Relaxed surfaces of NiAu6Li (P4/mmm)

Miller indices refer to the conventional cell with roughly a = 4.0 Å, c = 15.7 Å. A slab's termination, or an adsorbate's site, needn't be the most stable one. Unless it was free, the lattice is the bulk crystal's, which may come from another functional.

A (001) slab (24 Au, 4 Li and 4 Ni atoms), relaxed in RPBE with the first 16 atoms held:
32
Lattice="5.8354 0 0 0 5.8349 0 0 0 28.033" pbc="T T F"
Au 1.459 1.459 11.185
Au 4.377 1.459 11.185
Au 1.459 4.376 11.185
Au 4.377 4.376 11.185
Au 2.918 0 13.224
Au 0 2.917 13.224
Li 0 0 13.257
Li 2.918 2.917 13.257
Au 1.459 1.459 15.26
Au 4.377 1.459 15.26
Au 1.459 4.376 15.26
Au 4.377 4.376 15.26
Au 2.918 0 17.426
Au 0 2.917 17.426
Au 0 0 17.459
Au 2.918 2.917 17.459
Au 1.459 1.459 7.133
Au 4.377 1.459 7.133
Au 1.459 4.376 7.133
Au 4.377 4.376 7.133
Li 0 0 9.081
Au 2.918 0 9.142
Au 0 2.917 9.142
Li 2.918 2.917 9.081
Ni 1.459 1.459 19.185
Ni 4.377 1.459 19.185
Ni 1.459 4.376 19.185
Ni 4.377 4.376 19.185
Au 0 0 20.893
Au 2.918 0 20.888
Au 0 2.917 20.888
Au 2.918 2.917 20.893

A (001) slab with H added as an adsorbate (24 Au, 1 H, 4 Li and 4 Ni atoms), relaxed in RPBE with the first 24 atoms held:
33
Lattice="0 5.8349 0 -5.8354 0 0 0 0 28.033" pbc="T T F"
Au -2.918 0 5.895
Au 0 0 5.89
Au -2.918 2.917 5.89
Au 0 2.917 5.895
Ni -4.377 1.459 7.598
Ni -1.459 1.459 7.598
Ni -4.377 4.376 7.598
Ni -1.459 4.376 7.598
Au 0 0 9.324
Au -2.918 2.917 9.324
Au -2.918 0 9.357
Au 0 2.917 9.357
Au -4.377 1.459 11.523
Au -1.459 1.459 11.523
Au -4.377 4.376 11.523
Au -1.459 4.376 11.523
Li 0 0 13.526
Li -2.918 2.917 13.526
Au -2.918 0 13.559
Au 0 2.917 13.559
Au -4.377 1.459 15.598
Au -1.459 1.459 15.598
Au -4.377 4.376 15.598
Au -1.459 4.376 15.598
Au -2.981 0 17.632
Au -5.832 2.917 17.645
Li -0.066 0 17.711
Li -2.974 2.917 17.688
Au -1.603 1.479 19.625
Au -1.603 4.356 19.625
Au -4.543 1.507 19.762
Au -4.543 4.328 19.762
H -4.398 0 20.688

A (001) slab with H added as an adsorbate (24 Au, 1 H, 4 Li and 4 Ni atoms), relaxed in RPBE with the first 24 atoms held:
33
Lattice="0 5.8349 0 -5.8354 0 0 0 0 28.033" pbc="T T F"
Au -4.377 1.459 5.883
Au -1.459 1.459 5.883
Au -4.377 4.376 5.883
Au -1.459 4.376 5.883
Li 0 0 7.831
Li -2.918 2.917 7.831
Au -2.918 0 7.892
Au 0 2.917 7.892
Au -4.377 1.459 9.935
Au -1.459 1.459 9.935
Au -4.377 4.376 9.935
Au -1.459 4.376 9.935
Au -2.918 0 11.974
Li 0 0 12.007
Li -2.918 2.917 12.007
Au 0 2.917 11.974
Au -4.377 1.459 14.01
Au -1.459 1.459 14.01
Au -4.377 4.376 14.01
Au -1.459 4.376 14.01
Au -2.918 0 16.176
Au 0 0 16.209
Au -2.918 2.917 16.209
Au 0 2.917 16.176
Ni -4.384 1.523 17.933
Ni -1.458 1.479 17.925
Ni -4.384 4.312 17.933
Ni -1.458 4.356 17.925
Au -5.825 0 19.591
Au -2.936 0 19.58
Au -5.825 2.917 19.722
Au -2.942 2.917 19.723
H -1.469 2.917 20.706

A (001) slab with H added as an adsorbate (24 Au, 1 H, 4 Li and 4 Ni atoms), relaxed in RPBE with the first 24 atoms held:
33
Lattice="0 5.8349 0 -5.8354 0 0 0 0 28.033" pbc="T T F"
Au -4.377 1.459 5.883
Au -1.459 1.459 5.883
Au -4.377 4.376 5.883
Au -1.459 4.376 5.883
Li 0 0 7.831
Li -2.918 2.917 7.831
Au -2.918 0 7.892
Au 0 2.917 7.892
Au -4.377 1.459 9.935
Au -1.459 1.459 9.935
Au -4.377 4.376 9.935
Au -1.459 4.376 9.935
Au -2.918 0 11.974
Li 0 0 12.007
Li -2.918 2.917 12.007
Au 0 2.917 11.974
Au -4.377 1.459 14.01
Au -1.459 1.459 14.01
Au -4.377 4.376 14.01
Au -1.459 4.376 14.01
Au -2.918 0 16.176
Au 0 0 16.209
Au -2.918 2.917 16.209
Au 0 2.917 16.176
Ni -4.376 1.462 17.912
Ni -1.458 1.463 17.914
Ni -4.377 4.363 17.911
Ni -1.457 4.364 17.989
Au -2.965 0.027 19.644
Au -5.806 2.876 19.647
Au -5.785 0.028 19.652
Au -2.947 2.876 19.653
H -1.45 4.648 19.702
